Relaxed point defects in AsP3In4 (I-42m)

Each is one defect in a periodic cell, named by the atoms that it adds and removes. Nearby atoms may have rearranged, and its site needn't be the most stable one. Unless it was free, the lattice is the bulk crystal's, which may come from another functional.

In in place of one As atom (As5In25P18, charge +2, atomic moments summing to 1 μB), relaxed in r2SCAN:
48
Lattice="-2.9781 8.9342 5.9548 -8.9342 2.9781 -5.9548 -2.9781 -8.9342 5.9548" pbc="T T T"
In -8.95 2.966 -5.91
P -8.943 -0.046 -2.941
P -5.939 2.929 -2.935
P -8.967 5.968 -2.941
In -10.419 -1.545 -1.477
In -7.494 1.493 -1.493
In -10.399 4.407 -1.5
P -8.908 -2.974 -0.003
As -5.972 -0.024 0.005
P -2.955 2.899 -0.003
P -8.933 2.969 -0.01
As -5.989 5.929 -0.014
P -9.019 8.953 0.002
In -7.477 -1.518 1.54
In -10.368 1.495 1.473
In -4.463 1.483 1.515
In -7.493 4.419 1.514
In -10.436 7.441 1.515
In -10.251 -4.309 1.67
In -1.686 -1.683 1.655
P -11.89 3.001 2.916
P -3.029 5.9 2.897
P -6.03 8.88 2.899
P -5.964 -3 2.982
P -8.954 -0.001 2.978
P -3.02 -0.005 3.011
P -5.963 2.966 2.954
P -8.951 5.949 2.957
In -4.656 -7.308 4.157
In -13.255 1.308 4.16
In -7.404 -4.512 4.445
In -10.465 -1.441 4.441
In -7.415 1.454 4.413
In -10.451 4.498 4.432
In -4.512 4.464 4.429
In -7.461 7.402 4.437
In -4.536 -1.478 4.46
P -5.984 -0.001 5.938
As -8.949 2.961 5.919
As -2.986 2.97 5.926
P -5.995 5.921 5.91
As -2.994 -2.981 5.95
In -4.476 -4.541 7.421
In -7.436 -1.473 7.405
In -4.506 1.448 7.407
In -10.495 1.48 7.406
In -7.467 4.496 7.43
P -5.938 2.996 8.873

In in place of one As atom (As5In25P18, charge +4), relaxed in r2SCAN:
48
Lattice="-2.9781 8.9342 5.9548 -8.9342 2.9781 -5.9548 -2.9781 -8.9342 5.9548" pbc="T T T"
P -8.894 -0.029 -2.917
P -5.926 2.933 -2.939
P -8.973 5.974 -2.932
In -7.486 1.542 -1.462
In -10.378 4.418 -1.463
In -10.411 -1.503 -1.43
P -8.928 -2.994 -0.013
As -5.993 -0.004 0.013
P -8.916 2.996 0.011
As -11.902 5.935 0.013
As -5.967 5.936 0.002
P -3 2.983 0.053
P -8.924 8.901 0.073
In -7.491 -1.512 1.533
In -10.346 1.528 1.495
In -4.484 1.491 1.506
In -7.474 4.438 1.525
In -10.424 7.43 1.534
In -10.145 -4.195 1.796
In -1.777 -1.772 1.892
P -11.87 3.031 2.939
P -5.951 -2.964 2.969
P -8.953 0.002 2.975
P -3.013 0.054 3.017
P -5.96 2.971 2.951
P -8.939 5.946 2.968
P -2.999 5.982 2.987
In -4.701 -7.067 4.196
In -13.014 1.24 4.21
In -7.403 1.446 4.393
In -4.479 4.384 4.432
In -7.522 7.439 4.434
In -7.396 -4.463 4.45
In -10.416 -1.451 4.461
In -4.535 -1.451 4.46
In -10.423 4.498 4.457
In -4.002 7.905 4.946
P -5.959 0.031 5.927
As -8.889 2.98 5.915
P -5.925 5.985 5.885
As -2.986 -2.926 5.963
In -4.438 -4.502 7.419
In -7.399 -1.446 7.359
In -4.508 1.44 7.431
In -10.436 1.524 7.408
In -7.45 4.51 7.463
P -8.908 -0.023 8.933
P -5.888 3.038 8.888

In in place of one As atom (As5In25P18, charge -2), loosely relaxed in r2SCAN:
48
Lattice="-2.9781 8.9342 5.9548 -8.9342 2.9781 -5.9548 -2.9781 -8.9342 5.9548" pbc="T T T"
P -8.949 -0.047 -2.939
In -7.45 1.508 -1.552
In -10.379 -1.573 -1.491
In -10.388 4.447 -1.534
P -8.877 -2.96 0.035
As -11.901 -0.018 0.002
As -5.92 0.025 -0.007
P -8.901 2.979 -0.041
As -5.944 5.959 0.016
P -8.931 8.882 -0.03
In -10.372 -4.431 1.536
In -7.427 -1.495 1.504
In -1.536 -1.533 1.527
In -10.352 1.524 1.469
In -4.401 1.535 1.518
In -7.479 4.435 1.507
In -10.407 7.479 1.507
P -11.865 2.955 2.918
P -8.889 -5.93 3.015
P -5.949 -2.971 2.991
P -11.877 -2.945 3.016
P -8.916 0.002 2.969
P -3.021 -0.016 3.026
P -5.958 2.978 2.98
P -8.94 5.955 2.968
In -4.524 -7.405 4.409
In -13.356 1.429 4.409
In -10.474 4.496 4.428
In -4.496 4.523 4.439
In -7.397 7.431 4.415
In -7.4 -4.488 4.473
In -10.426 -1.456 4.466
In -4.518 -1.454 4.49
In -7.419 1.466 4.453
P -5.967 -5.93 5.945
As -8.976 2.963 5.946
As -2.993 2.968 5.95
P -6 5.944 5.937
P -5.987 0.002 5.986
In -10.537 1.449 7.436
In -7.441 4.508 7.426
In -4.484 -4.542 7.461
In -7.433 -1.459 7.51
In -4.51 1.462 7.492
P -5.943 -3.023 8.881
P -8.992 0.034 8.871
P -5.984 3.028 8.889
In -5.951 0.002 11.888

In in place of one As atom (As5In25P18, charge +3, atomic moments summing to 0.5 μB), loosely relaxed in r2SCAN:
48
Lattice="-2.9781 8.9342 5.9548 -8.9342 2.9781 -5.9548 -2.9781 -8.9342 5.9548" pbc="T T T"
P -8.912 -0.06 -2.9
P -5.92 2.891 -2.905
P -8.996 5.987 -2.92
In -10.441 -1.572 -1.46
In -10.395 4.427 -1.455
In -7.483 1.487 -1.44
P -8.99 -3.068 0.011
As -5.993 -0.064 0.038
P -2.958 2.871 -0.016
P -8.931 2.976 0.008
As -5.99 5.92 -0.026
P -9.022 8.975 -0.004
In -7.525 -1.567 1.543
In -10.371 1.49 1.471
In -4.487 1.484 1.509
In -7.488 4.429 1.529
In -10.411 7.45 1.518
In -10.256 -4.327 1.824
In -1.727 -1.738 1.824
P -6.05 8.88 2.848
P -11.901 2.999 2.912
P -3.031 5.887 2.856
P -5.959 -3.008 2.965
P -8.964 -0.008 2.972
P -3.011 0.037 3.027
P -5.952 2.979 2.959
P -8.948 5.956 2.974
In -4.712 -7.285 4.083
In -13.231 1.251 4.103
In -7.389 -4.514 4.447
In -4.548 -1.481 4.449
In -7.411 1.451 4.389
In -10.454 4.489 4.424
In -4.48 4.466 4.421
In -7.463 7.436 4.428
In -10.463 -1.432 4.451
As -2.997 -2.976 5.938
P -5.983 0.003 5.919
As -8.908 2.995 5.897
P -5.904 6.015 5.887
As -2.985 2.987 5.951
In -4.48 -4.554 7.382
In -7.437 -1.472 7.377
In -4.512 1.444 7.397
In -10.476 1.516 7.364
In -7.416 4.543 7.405
P -5.939 2.997 8.856
In -5.967 0.043 11.849

In in place of one As atom (As5In25P18, charge +1, atomic moments summing to 0.5 μB), relaxed in r2SCAN:
48
Lattice="-2.9781 8.9342 5.9548 -8.9342 2.9781 -5.9548 -2.9781 -8.9342 5.9548" pbc="T T T"
In -8.945 2.979 -5.891
P -8.94 -0.069 -2.892
P -5.906 2.927 -2.894
P -8.946 5.991 -2.907
In -10.421 -1.585 -1.456
In -7.467 1.478 -1.476
In -10.389 4.43 -1.487
As -5.998 5.916 -0.061
P -8.947 -3.029 0.043
As -5.97 -0.044 0.042
P -2.881 2.814 -0.034
P -8.922 2.965 -0.01
P -9.089 9.037 -0.043
In -7.501 -1.555 1.55
In -10.368 1.494 1.466
In -4.434 1.479 1.519
In -7.486 4.428 1.511
In -10.426 7.486 1.51
In -10.33 -4.41 1.711
In -1.618 -1.624 1.708
P -3.048 5.867 2.827
P -6.079 8.877 2.831
P -11.885 3.004 2.884
P -5.958 -3.01 2.995
P -8.954 0.002 2.981
P -5.946 2.976 2.952
P -8.952 5.964 2.953
P -3.027 0.001 3.058
In -13.403 1.412 4.108
In -7.41 1.464 4.407
In -10.473 4.512 4.421
In -4.511 4.499 4.43
In -7.45 7.417 4.437
In -7.35 -4.561 4.471
In -4.54 -1.482 4.48
In -10.5 -1.388 4.462
P -5.995 0.003 5.946
As -8.94 2.99 5.905
As -2.98 2.999 5.925
P -5.954 5.981 5.931
As -2.994 -3 5.957
In -4.468 -4.587 7.417
In -7.475 -1.495 7.377
In -10.524 1.512 7.376
In -4.499 1.471 7.396
In -7.441 4.525 7.416
P -5.945 3.007 8.851
In -7.535 1.476 10.064

In in place of one As atom (As5In25P18, charge -1, atomic moments summing to 0.6 μB), loosely relaxed in r2SCAN:
48
Lattice="-2.9781 8.9342 5.9548 -8.9342 2.9781 -5.9548 -2.9781 -8.9342 5.9548" pbc="T T T"
In -8.933 2.976 -5.914
P -8.955 -0.04 -2.931
In -10.376 -1.561 -1.471
In -7.456 1.506 -1.535
In -10.381 4.437 -1.524
P -8.865 -2.95 0.04
As -11.903 -0.015 0.013
As -5.926 0.018 0.007
P -8.901 2.978 -0.027
As -5.961 5.95 -0.009
P -8.994 8.957 -0.029
In -7.428 -1.497 1.53
In -10.344 1.515 1.471
In -4.4 1.518 1.529
In -7.477 4.438 1.512
In -10.421 7.49 1.512
In -10.334 -4.406 1.559
In -1.579 -1.552 1.56
P -11.852 2.988 2.903
P -6.032 8.929 2.902
P -8.884 -5.941 3.031
P -5.946 -2.982 3.008
P -11.874 -2.949 3.028
P -8.919 0.008 2.983
P -3.026 -0.017 3.044
P -5.948 2.982 2.973
P -8.94 5.969 2.96
In -4.523 -7.424 4.289
In -13.374 1.465 4.285
In -7.408 1.47 4.445
In -10.461 4.515 4.434
In -4.508 4.517 4.449
In -7.414 7.415 4.441
In -7.375 -4.516 4.482
In -4.52 -1.46 4.499
In -10.456 -1.42 4.469
As -8.966 2.966 5.939
As -2.977 2.983 5.934
P -5.903 -5.994 5.952
P -5.987 0.003 5.983
P -6.008 5.928 5.954
In -10.53 1.474 7.431
In -7.455 4.497 7.441
In -4.459 -4.546 7.469
In -7.444 -1.472 7.469
In -4.491 1.469 7.452
P -5.97 -3.03 8.861
P -5.95 3.018 8.885

In in place of one P atom (As6In25P17, charge +2), relaxed in r2SCAN:
48
Lattice="-2.9781 8.9342 5.9548 -8.9342 2.9781 -5.9548 -2.9781 -8.9342 5.9548" pbc="T T T"
P -9.002 -0.108 -3.184
In -7.445 1.422 -1.961
In -10.515 4.46 -1.994
In -10.367 -1.499 -1.532
As -6.113 0.133 -0.062
In -9.018 2.968 -0.057
P -8.929 -2.917 -0.002
As -0.059 0.014 -0.014
As -11.768 0.178 -0.041
As -11.821 5.738 -0.046
P -8.958 8.901 -0.014
As -6.078 5.768 0.065
In -10.387 -4.417 1.412
In -1.588 -1.562 1.396
In -4.476 1.623 1.354
In -10.37 7.366 1.419
In -7.484 -1.486 1.522
In -10.465 1.423 1.94
In -7.447 4.405 1.905
P -8.887 -5.92 2.832
P -11.894 -2.914 2.83
P -3.139 -0.052 2.758
P -5.962 -2.952 2.971
P -2.984 5.908 2.985
P -5.991 8.927 2.977
P -8.906 -0.118 3.148
P -5.884 2.851 3.098
P -11.989 3.011 3.132
P -8.993 6.003 3.075
In -4.494 -7.401 4.382
In -7.438 -4.488 4.397
In -4.526 -1.411 4.434
In -10.513 -1.575 4.522
In -13.45 1.423 4.497
In -4.434 4.424 4.474
In -10.465 4.513 4.53
In -7.453 7.476 4.473
In -7.387 1.38 4.553
P -5.913 -5.883 5.874
P -6.002 5.9 5.884
As -8.909 2.974 5.956
P -5.99 -0.106 6.05
In -4.457 -4.376 7.366
In -10.425 1.415 7.394
In -7.507 -1.563 7.521
In -4.519 1.399 7.493
In -7.419 4.498 7.484
P -5.931 2.999 8.917

In in place of one P atom (As6In25P17, charge +4), relaxed in r2SCAN:
48
Lattice="-2.9781 8.9342 5.9548 -8.9342 2.9781 -5.9548 -2.9781 -8.9342 5.9548" pbc="T T T"
P -8.925 -0.037 -2.962
P -5.952 2.918 -2.898
In -10.406 -1.563 -1.553
In -7.521 1.458 -1.482
In -10.698 4.162 -1.118
As -11.829 0.062 -0.051
P -8.884 -2.928 -0.037
As -5.962 -0.018 -0.007
P -2.98 2.951 0.003
P -8.97 8.963 0.044
P -8.9 2.94 0.058
As -5.91 5.891 0.05
In -9.995 -4.734 1.223
In -1.502 -1.644 1.519
In -7.445 -1.522 1.533
In -4.551 1.538 1.509
In -10.403 1.539 1.599
In -7.498 4.451 1.56
In -10.36 7.458 1.565
In -1.012 1.954 1.958
P -5.925 -2.987 2.946
P -2.966 0.007 2.909
P -8.9 0.013 2.966
P -11.913 3.032 2.984
P -5.982 2.987 2.989
P -8.903 5.978 2.991
P -3.022 5.995 3.035
P -5.967 8.922 2.981
In -4.499 -7.392 4.34
In -7.409 -4.451 4.371
In -4.542 -1.463 4.44
In -13.291 1.445 4.376
In -10.399 4.514 4.422
In -4.554 4.486 4.436
In -7.406 1.486 4.469
In -7.399 7.423 4.458
In -10.142 -1.177 4.764
P -5.945 0.013 5.945
P -5.962 5.953 5.937
As -3.017 8.919 5.939
As -8.953 2.979 5.955
As -3.024 3.054 6.004
In -4.757 -4.099 7.183
In -7.411 4.493 7.423
In -7.406 -1.404 7.472
In -10.417 1.462 7.49
In -4.532 1.464 7.482
P -5.97 3 8.902

In in place of one P atom (As6In25P17, charge -2), loosely relaxed in r2SCAN:
48
Lattice="-2.9781 8.9342 5.9548 -8.9342 2.9781 -5.9548 -2.9781 -8.9342 5.9548" pbc="T T T"
P -8.97 -0.024 -2.993
P -5.975 2.905 -3.026
In -10.426 -1.535 -1.505
In -7.506 1.5 -1.531
In -10.427 4.346 -1.475
P -8.882 -3.018 -0.104
As -5.977 -0.019 -0.015
P -8.93 8.97 0.048
P -8.956 2.888 0.051
In -10.344 -4.493 1.423
In -7.519 -1.542 1.481
In -1.539 -1.51 1.499
In -10.399 1.428 1.532
In -4.429 1.523 1.474
In -7.456 4.406 1.462
In -10.41 7.469 1.484
In -11.934 -2.986 2.929
P -6.019 -3.013 2.944
P -8.906 5.944 2.918
P -8.879 0.001 3.012
P -3.052 -0.038 2.954
P -11.911 2.938 2.968
P -5.922 2.991 2.961
P -5.967 8.923 2.993
In -7.534 -4.508 4.378
In -4.556 -1.476 4.386
In -13.375 1.401 4.423
In -7.364 1.471 4.417
In -10.41 4.477 4.37
In -4.471 4.498 4.444
In -7.431 7.393 4.436
In -4.539 -7.427 4.474
In -10.445 -1.42 4.489
P -6.063 -5.935 5.851
As -3.033 -2.957 5.898
As -8.932 2.951 5.931
P -5.973 5.935 5.95
As -8.91 -2.959 5.98
P -5.965 -0.009 5.956
As -3.029 2.933 5.992
In -4.623 -4.481 7.389
In -7.43 -1.445 7.487
In -10.438 1.444 7.492
In -4.533 1.441 7.506
In -7.441 4.481 7.46
P -6.005 -2.946 8.91
P -6.01 2.96 8.948
As -5.962 -0.056 11.845

In in place of one P atom (As6In25P17, charge +1, atomic moments summing to 0.6 μB), relaxed in r2SCAN:
48
Lattice="-2.9781 8.9342 5.9548 -8.9342 2.9781 -5.9548 -2.9781 -8.9342 5.9548" pbc="T T T"
P -9.007 -0.104 -3.154
In -7.498 1.48 -1.919
In -10.464 4.409 -1.922
In -10.402 -1.507 -1.524
As -6.129 0.123 -0.059
P -8.932 -2.94 -0.029
As -11.894 0.045 -0.016
As -0.054 0.003 -0.001
As -11.802 5.765 -0.036
P -8.953 8.9 0
In -8.961 2.972 0.051
As -5.972 5.888 0.058
In -10.389 -4.413 1.422
In -1.592 -1.562 1.419
In -4.509 1.582 1.395
In -7.507 -1.498 1.513
In -10.359 7.372 1.457
In -10.494 1.412 1.779
In -7.392 4.471 1.776
P -8.887 -5.92 2.843
P -3.127 -0.058 2.802
P -11.896 -2.93 2.863
P -5.969 -2.96 2.956
P -2.987 5.917 3
P -5.979 8.93 2.982
P -8.937 -0.092 3.096
P -5.89 2.902 3.079
P -11.983 2.974 3.099
P -8.954 5.996 3.067
In -4.497 -7.407 4.4
In -7.439 -4.481 4.408
In -4.527 -1.448 4.443
In -10.487 -1.546 4.511
In -13.431 1.423 4.5
In -7.401 1.403 4.495
In -4.436 4.428 4.483
In -10.46 4.493 4.484
In -7.457 7.482 4.475
P -5.962 -5.934 5.889
As -8.915 2.967 5.946
P -6.002 5.909 5.894
P -5.964 -0.048 6.008
In -4.529 -4.454 7.396
In -10.423 1.419 7.405
In -7.436 -1.496 7.508
In -4.492 1.41 7.49
In -7.425 4.493 7.474
P -5.943 2.983 8.91

In in place of one P atom (As6In25P17, charge +3, atomic moments summing to 0.5 μB), relaxed in r2SCAN:
48
Lattice="-2.9781 8.9342 5.9548 -8.9342 2.9781 -5.9548 -2.9781 -8.9342 5.9548" pbc="T T T"
In -9.563 5.225 -3.75
P -8.947 -0.038 -2.996
P -5.959 2.905 -2.889
In -10.435 -1.543 -1.57
In -7.547 1.434 -1.482
In -10.571 4.175 -1.291
P -8.869 -2.914 -0.083
As -5.957 -0.012 -0.007
P -3.008 2.992 0.007
As -5.945 5.888 0.045
As -0.065 0.054 0.068
P -8.922 2.9 0.076
P -8.997 8.975 0.051
In -9.904 -4.749 1.184
In -1.564 -1.593 1.546
In -7.446 -1.521 1.522
In -4.504 1.535 1.506
In -7.507 4.415 1.549
In -10.402 7.432 1.53
In -10.44 1.524 1.588
P -5.964 -3.011 2.94
P -3.06 -0.039 2.93
P -8.922 0.001 2.961
P -11.944 3.018 2.989
P -5.977 2.974 2.984
P -8.907 5.975 2.966
P -3.003 5.978 3.017
P -5.957 8.918 3.014
In -4.52 -7.359 4.4
In -7.416 -4.472 4.397
In -4.599 -1.447 4.408
In -13.36 1.481 4.419
In -10.398 4.504 4.386
In -4.519 4.462 4.438
In -7.42 1.484 4.462
In -7.412 7.404 4.464
In -10.175 -1.174 4.761
As -2.924 -2.87 5.85
P -5.949 5.937 5.93
P -5.989 -0.001 5.953
As -8.97 2.976 5.954
As -2.996 2.974 5.957
In -4.637 -4.166 7.218
In -7.415 4.491 7.422
In -7.426 -1.431 7.484
In -10.413 1.438 7.508
In -4.532 1.452 7.453
P -5.98 2.98 8.896

In in place of one P atom (As6In25P17, charge -1, atomic moments summing to 0.6 μB), loosely relaxed in r2SCAN:
48
Lattice="-2.9781 8.9342 5.9548 -8.9342 2.9781 -5.9548 -2.9781 -8.9342 5.9548" pbc="T T T"
P -8.955 -0.016 -3.007
P -6.031 2.976 -3.022
In -8.949 5.937 -2.964
In -10.41 -1.527 -1.539
In -7.522 1.512 -1.529
In -10.491 4.337 -1.452
P -8.874 -2.984 -0.111
P -3.091 2.954 -0.104
As -5.979 -0.006 -0.027
P -8.968 2.904 0.046
As -5.922 5.959 0.043
P -8.918 8.966 0.059
In -10.372 -4.476 1.3
In -7.506 -1.523 1.488
In -1.551 -1.523 1.51
In -4.451 1.506 1.498
In -7.466 4.403 1.473
In -10.402 7.461 1.488
In -10.389 1.452 1.554
P -6.011 -3.013 2.942
P -8.911 5.941 2.927
P -3.066 -0.058 2.966
P -8.866 0.015 3.015
P -11.913 2.944 2.982
P -5.932 2.987 2.971
P -2.96 5.921 2.96
P -5.979 8.912 2.971
In -4.543 -7.442 4.436
In -7.52 -4.495 4.38
In -4.577 -1.485 4.402
In -13.346 1.391 4.429
In -7.366 1.476 4.444
In -10.406 4.473 4.378
In -4.474 4.482 4.449
In -7.435 7.394 4.435
In -10.4 -1.397 4.511
As -2.99 -2.947 5.893
As -8.937 2.96 5.947
P -5.967 5.94 5.937
As -3.016 8.853 5.865
P -5.965 -0.017 5.973
As -3.044 2.936 6.015
In -4.598 -4.485 7.268
In -7.406 -1.474 7.499
In -4.538 1.435 7.52
In -10.464 1.477 7.5
In -7.43 4.49 7.452
P -6.011 2.966 8.946

As in place of one In atom (As7In23P18, charge -2), loosely relaxed in r2SCAN:
48
Lattice="-2.9781 8.9342 5.9548 -8.9342 2.9781 -5.9548 -2.9781 -8.9342 5.9548" pbc="T T T"
P -8.979 -0.001 -3.02
P -5.882 2.908 -2.955
In -10.428 -1.549 -1.576
In -7.465 1.478 -1.553
In -10.413 4.446 -1.571
P -8.909 -2.94 -0.073
P -8.944 2.972 -0.053
As -5.978 -0.029 0.02
P -8.97 8.942 0.004
As -11.645 -5.686 0.262
In -1.424 -1.428 1.357
In -7.53 -1.59 1.543
In -10.404 1.516 1.47
In -4.431 1.517 1.483
In -7.479 4.439 1.465
In -10.412 7.472 1.506
As -9.931 -3.981 1.948
P -2.975 -0.025 2.926
P -5.972 2.973 2.948
P -5.949 -3.015 2.969
P -11.976 -2.9 2.986
P -8.959 0.009 2.957
P -11.954 2.919 2.956
P -8.951 5.929 2.951
P -3.01 5.978 2.975
P -5.947 8.897 2.967
In -7.392 -4.561 4.427
In -4.488 -1.471 4.405
In -10.504 -1.441 4.418
In -7.435 1.459 4.421
In -10.505 4.465 4.394
In -4.522 4.503 4.423
In -7.437 7.401 4.431
In -4.429 -7.566 4.544
In -13.508 1.53 4.555
As -8.942 -2.99 5.891
As -2.994 -3.004 5.931
P -5.972 -0.022 5.916
As -8.969 2.964 5.933
As -3.007 2.96 5.943
P -5.963 5.954 5.948
P -5.92 -5.981 5.959
In -7.442 -1.486 7.447
In -7.419 4.47 7.448
In -4.541 -4.49 7.475
In -10.462 1.406 7.472
In -4.521 1.434 7.462
P -6.012 2.919 8.922

As in place of one In atom (As7In23P18, charge -4), loosely relaxed in r2SCAN:
48
Lattice="-2.9781 8.9342 5.9548 -8.9342 2.9781 -5.9548 -2.9781 -8.9342 5.9548" pbc="T T T"
P -8.967 0.025 -3.011
P -5.642 2.725 -2.881
In -7.407 1.457 -1.568
In -10.414 4.533 -1.567
In -10.06 -1.887 -1.471
As -11.786 -0.068 -0.157
P -8.915 2.995 -0.101
As -6.034 -0.133 0.048
As -11.687 -5.699 0.174
P -9.401 -3.499 0.67
In -1.398 -1.412 1.385
In -10.41 1.536 1.431
In -4.45 1.493 1.448
In -7.461 4.495 1.406
In -7.684 -1.766 1.477
In -10.363 7.551 1.51
As -10.217 -4.391 2.701
P -5.917 -2.99 2.94
P -8.939 0.02 2.912
P -2.955 0.012 2.921
P -11.935 2.964 2.924
P -5.957 3.002 2.901
P -8.938 5.935 2.908
P -12.108 -2.749 2.979
In -7.293 -4.571 4.402
In -4.434 -1.48 4.394
In -10.513 -1.411 4.362
In -7.452 1.512 4.383
In -4.489 4.527 4.391
In -7.437 7.427 4.361
In -4.419 -7.511 4.477
In -13.476 1.571 4.485
In -10.843 4.823 4.459
As -8.899 -2.972 5.801
As -8.996 3.128 5.778
P -5.977 -0.006 5.867
P -11.911 0.061 5.912
P -5.94 6.002 5.91
P -5.892 -5.975 5.978
As -3.018 3.005 5.982
In -10.326 1.456 7.325
In -4.512 -4.354 7.387
In -7.461 -1.479 7.41
In -7.401 4.479 7.407
In -4.562 1.435 7.459
P -5.989 -2.909 8.878
P -8.903 -0.009 8.858
P -5.979 2.979 8.917

As in place of one In atom (As7In23P18, charge -1, atomic moments summing to 0.5 μB), loosely relaxed in r2SCAN:
48
Lattice="-2.9781 8.9342 5.9548 -8.9342 2.9781 -5.9548 -2.9781 -8.9342 5.9548" pbc="T T T"
P -8.964 -0.016 -3.001
P -5.912 2.888 -2.997
P -9.027 6.004 -2.993
In -10.432 -1.544 -1.561
In -7.48 1.481 -1.543
In -10.429 4.434 -1.544
P -8.932 -2.976 -0.061
As -5.959 -0.013 -0.003
P -8.944 2.97 -0.043
P -2.979 2.974 -0.001
P -8.943 8.93 0.002
As -11.71 -5.753 0.206
In -1.445 -1.448 1.438
In -7.498 -1.55 1.493
In -10.405 1.507 1.472
In -4.438 1.52 1.502
In -7.478 4.432 1.471
In -10.399 7.469 1.509
As -9.992 -4.035 1.909
P -8.957 -0.011 2.948
P -2.991 -0.022 2.947
P -5.971 -3.009 2.953
P -11.932 2.941 2.951
P -5.97 2.976 2.957
P -8.933 5.939 2.957
P -3.004 6 3.004
P -5.916 8.907 3.002
In -7.422 -4.555 4.407
In -10.51 -1.461 4.407
In -4.509 -1.48 4.409
In -7.432 1.446 4.415
In -10.474 4.467 4.397
In -4.513 4.499 4.433
In -7.416 7.399 4.435
In -4.433 -7.479 4.533
In -13.429 1.529 4.533
As -8.946 -2.988 5.899
As -3.005 -3.001 5.933
P -5.971 -0.019 5.92
As -8.948 2.963 5.933
As -3.001 2.967 5.955
P -5.941 5.968 5.956
In -7.433 -1.477 7.449
In -7.415 4.49 7.444
In -4.569 -4.465 7.476
In -10.419 1.393 7.472
In -4.52 1.437 7.457
P -5.997 2.944 8.911

As in place of one In atom (As7In23P18, charge -3, atomic moments summing to 0.5 μB), loosely relaxed in r2SCAN:
48
Lattice="-2.9781 8.9342 5.9548 -8.9342 2.9781 -5.9548 -2.9781 -8.9342 5.9548" pbc="T T T"
P -8.965 0.003 -3.006
P -5.735 2.712 -2.967
In -7.435 1.45 -1.551
In -10.431 4.515 -1.555
In -10.096 -1.857 -1.506
As -11.798 -0.07 -0.154
P -8.921 2.994 -0.093
As -6.032 -0.127 0.035
As -11.682 -5.716 0.226
P -9.308 -3.395 0.572
In -1.419 -1.426 1.414
In -10.414 1.532 1.431
In -7.458 4.473 1.415
In -7.63 -1.703 1.517
In -4.46 1.486 1.46
In -10.362 7.53 1.511
As -10.22 -4.339 2.643
P -5.923 -3.011 2.949
P -12.135 -2.79 2.934
P -8.949 0.028 2.926
P -2.972 0.011 2.928
P -11.931 2.965 2.93
P -5.945 3 2.904
P -8.917 5.94 2.913
In -10.542 -1.417 4.347
In -7.357 -4.589 4.368
In -4.445 -1.486 4.394
In -7.441 1.513 4.38
In -4.482 4.515 4.398
In -10.792 4.809 4.423
In -7.424 7.412 4.382
In -4.407 -7.472 4.521
In -13.429 1.578 4.515
As -8.928 -2.976 5.803
As -8.983 3.118 5.786
P -11.895 0.041 5.926
P -5.975 -0.007 5.865
P -5.921 5.996 5.919
P -5.941 -5.961 5.961
As -3.013 2.997 5.982
In -10.269 1.427 7.339
In -4.552 -4.324 7.376
In -7.45 -1.477 7.399
In -7.396 4.484 7.405
In -4.556 1.427 7.455
P -5.984 -2.884 8.915
P -8.869 -0.017 8.914
P -5.982 2.964 8.915

As in place of one P atom (As7In24P17, charge -2), loosely relaxed in r2SCAN:
48
Lattice="-2.9781 8.9342 5.9548 -8.9342 2.9781 -5.9548 -2.9781 -8.9342 5.9548" pbc="T T T"
As -9.776 5.054 -3.782
P -8.939 0.024 -2.962
In -10.399 -1.51 -1.499
In -7.476 1.556 -1.517
In -10.467 4.379 -1.398
P -8.894 -2.941 -0.007
As -11.889 0.02 0.038
As -5.927 0.05 0.001
P -8.887 2.998 0.048
As -11.915 5.981 0.085
In -10.343 -4.436 1.462
In -1.516 -1.456 1.526
In -7.459 -1.441 1.528
In -4.354 1.543 1.529
In -7.38 4.488 1.508
In -10.344 7.552 1.525
In -10.302 1.517 1.551
P -8.956 -5.952 2.937
P -6.008 -3.005 2.965
P -8.907 0.002 3.035
P -11.873 2.973 2.98
P -5.894 3.007 2.987
P -8.911 5.968 2.983
P -5.958 8.935 2.992
P -3.084 -0.097 3.055
In -10.779 -1.721 4.058
In -7.508 -4.486 4.44
In -13.312 1.396 4.433
In -7.383 1.475 4.428
In -10.426 4.505 4.446
In -4.518 -7.42 4.483
In -4.588 -1.531 4.485
In -4.449 4.515 4.459
In -7.408 7.423 4.465
P -6.013 -5.895 5.883
As -8.999 -2.892 5.873
P -11.845 -0.044 5.914
As -14.839 2.908 5.865
P -5.97 0.007 5.994
As -8.918 2.977 5.964
P -5.938 5.966 5.971
In -4.497 -4.472 7.475
In -7.456 -1.489 7.46
In -10.471 1.432 7.454
In -4.5 1.444 7.51
In -7.412 4.51 7.479
P -5.932 -2.973 8.921
P -5.967 2.977 8.955

As in place of one P atom (As7In24P17, charge -4), loosely relaxed in r2SCAN:
48
Lattice="-2.9781 8.9342 5.9548 -8.9342 2.9781 -5.9548 -2.9781 -8.9342 5.9548" pbc="T T T"
P -8.787 -0.289 -3.136
In -10.571 4.529 -1.751
In -7.406 1.436 -1.732
In -10.365 -1.462 -1.483
As -9.798 2.151 -1.317
As -6.025 -0.008 -0.079
P -8.929 -2.974 0.032
P -3.026 3.011 0.01
As -11.882 5.899 0.011
As -0.049 -0.036 0.094
As -11.858 0.099 0.084
As -6.067 5.817 0.134
In -7.822 3.918 1.267
In -4.696 1.671 1.429
In -10.052 1.91 1.437
In -10.416 -4.429 1.525
In -7.484 -1.494 1.544
In -10.198 7.263 1.485
In -1.443 -1.38 1.93
P -3.346 0.156 2.838
P -8.857 -5.93 2.921
P -5.955 -2.954 2.992
P -11.909 -2.897 2.953
P -8.917 0.026 2.98
P -11.914 2.951 3.029
P -6.009 3.08 3.046
P -8.778 5.808 2.973
P -3.001 5.945 3.045
P -5.961 8.917 3.028
In -7.33 1.425 4.444
In -10.448 4.526 4.435
In -4.511 -7.42 4.507
In -7.441 -4.421 4.475
In -10.334 -1.484 4.468
In -4.494 -1.418 4.482
In -13.383 1.473 4.498
In -7.389 7.336 4.498
In -4.523 4.514 4.562
P -11.856 -0.029 5.95
P -5.958 -0.009 6.044
As -8.883 2.984 5.952
P -5.862 6.058 6.122
In -4.507 -4.422 7.434
In -10.394 1.448 7.447
In -7.465 -1.519 7.476
In -7.389 4.532 7.489
In -4.486 1.451 7.555
P -5.975 2.993 8.99
